Relaxed surfaces of AlInGa2Sb2Bi2 (Fmm2)

Miller indices refer to the conventional cell with roughly a = 9.0 Å, b = 9.0 Å, c = 12.7 Å. A slab's termination, or an adsorbate's site, needn't be the most stable one. Unless it was free, the lattice is the bulk crystal's, which may come from another functional.

A (010) slab (3 Al, 6 Bi, 6 Ga, 3 In and 6 Sb atoms), relaxed in r2SCAN with the first 8 atoms held:
24
Lattice="7.793 0 0 -2.6094 7.3431 0 0 0 25.7554" pbc="T T F"
In 7.77 0.016 11.709
Sb 2.639 0.991 11.709
Al 2.591 3.672 11.709
Sb 5.133 4.525 11.709
Ga 3.812 0.06 13.948
Ga 6.404 3.731 13.948
Bi 1.194 4.658 13.851
Bi 6.395 0.986 14.046
Sb 2.715 0.701 7.049
Sb 5.432 4.55 7.049
In 2.93 3.433 7.697
Al -2.255 7.093 7.763
Ga 3.761 0.09 9.434
Bi 6.362 1.01 9.358
Ga 6.358 3.769 9.434
Bi 1.161 4.682 9.574
Sb 2.49 0.887 16.127
Sb 5.182 4.7 16.127
Al 7.726 0.047 16.296
In 2.501 3.735 16.3
Ga -0.996 3.487 17.84
Ga 1.564 7.114 17.84
Bi 6.54 0.884 18.671
Bi 1.291 4.59 18.84

A (100) slab (3 Al, 6 Bi, 6 Ga, 3 In and 6 Sb atoms), relaxed in r2SCAN with the first 8 atoms held:
24
Lattice="7.7842 0 0 -2.6299 7.3265 0 0 0 25.7797" pbc="T T F"
In 7.761 0.016 11.724
Bi -0.054 2.896 11.724
Al 2.577 3.663 11.724
Bi 2.41 6.399 11.724
Sb 3.873 2.752 13.887
Ga 3.807 0.06 13.971
Ga 6.385 3.723 13.971
Sb -1.334 6.415 14.056
Bi -0.344 2.837 6.952
Bi 2.368 6.691 6.952
Al 7.395 0.274 7.834
In 2.178 3.944 7.773
Ga 3.876 0.02 9.394
Ga 6.445 3.671 9.394
Sb -1.288 6.382 9.416
Sb 3.922 2.717 9.6
Bi -0.127 2.706 16.186
Bi 2.565 6.531 16.186
In 2.606 3.643 16.288
Al -2.579 7.29 16.286
Ga 3.463 0.338 17.945
Ga 6.006 3.953 17.945
Sb -1.498 6.53 18.626
Sb 3.737 2.847 18.791

A (112) slab (5 Al, 10 Bi, 10 Ga, 5 In and 10 Sb atoms), relaxed in r2SCAN with the first 8 atoms held:
40
Lattice="6.345 0 0 -0.043 17.9768 0 0 0 23.6183" pbc="T T F"
Bi 4.855 2.258 11.724
Ga 0.011 8.961 11.784
Bi 4.695 11.148 11.822
In 0 13.508 11.837
Sb 4.694 15.812 11.81
Ga -0.011 17.949 11.784
Al 0.021 4.54 11.857
Sb 4.835 6.74 11.894
Bi 4.695 6.773 6.892
Bi 4.489 15.604 7.036
Sb 4.481 2.345 7.119
Sb 4.573 11.179 7.198
In 5.929 0.025 7.825
Ga 5.858 4.495 7.844
Al 5.923 8.998 7.88
Ga 5.849 13.399 7.904
Ga 3.225 2.195 9.484
In 3.295 6.779 9.473
Ga 3.197 11.178 9.499
Bi 1.699 13.493 9.487
Al 3.253 15.785 9.512
Bi 1.59 4.421 9.594
Sb 1.575 9.045 9.602
Sb 1.669 17.958 9.662
Sb 1.616 4.587 14.019
Bi 1.701 9.002 13.985
Bi 1.557 17.886 14.048
Ga 3.258 6.726 14.098
Sb 1.713 13.498 14.097
Ga 3.241 15.707 14.085
In 3.279 2.276 14.181
Al 3.249 11.286 14.192
Ga 5.961 13.548 15.7
Al 5.877 0.014 15.785
Ga 5.966 4.48 15.75
In 5.842 8.978 15.827
Sb 4.602 11.422 16.502
Bi 4.519 15.712 16.537
Sb 4.779 2.28 16.616
Bi 4.437 6.569 16.598

A (131) slab (4 Al, 8 Bi, 8 Ga, 4 In and 8 Sb atoms), relaxed in r2SCAN with the first 13 atoms held:
32
Lattice="7.793 0 0 -0.0176 11.8905 0 0 0 25.1316" pbc="T T F"
Bi 3.786 10.284 10.728
Ga 1.202 9.388 10.986
Sb 2.639 2.605 11.327
In 7.77 1.702 11.694
Bi 1.194 6.809 11.93
Ga 6.404 5.987 12.37
Sb 7.725 10.967 12.762
Al 5.183 10.177 13.083
Bi 6.395 3.481 13.494
Ga 3.812 2.586 13.753
Sb 5.23 7.694 14.093
In 2.569 6.791 14.46
Bi 3.804 0.007 14.696
Sb 2.331 1.542 7.259
Bi 1.531 4.429 7.63
Al 0.343 0.108 8.218
Sb 0.436 9.348 8.384
Ga 6.906 4.178 8.81
Bi 6.156 1.626 9.193
In 5.681 8.634 9.295
Ga 3.529 0.904 9.563
Sb 5.174 5.885 9.944
Al 2.53 5.017 10.188
Ga 1.128 11.017 15.181
Sb 2.558 4.176 15.458
Al 0.048 3.346 15.969
Ga 6.967 7.287 16.077
Bi 1.463 8.624 16.496
In 5.469 1.127 16.743
Ga 4.68 3.684 16.971
Sb 0.407 0.888 17.056
Bi 6.744 5.202 17.794
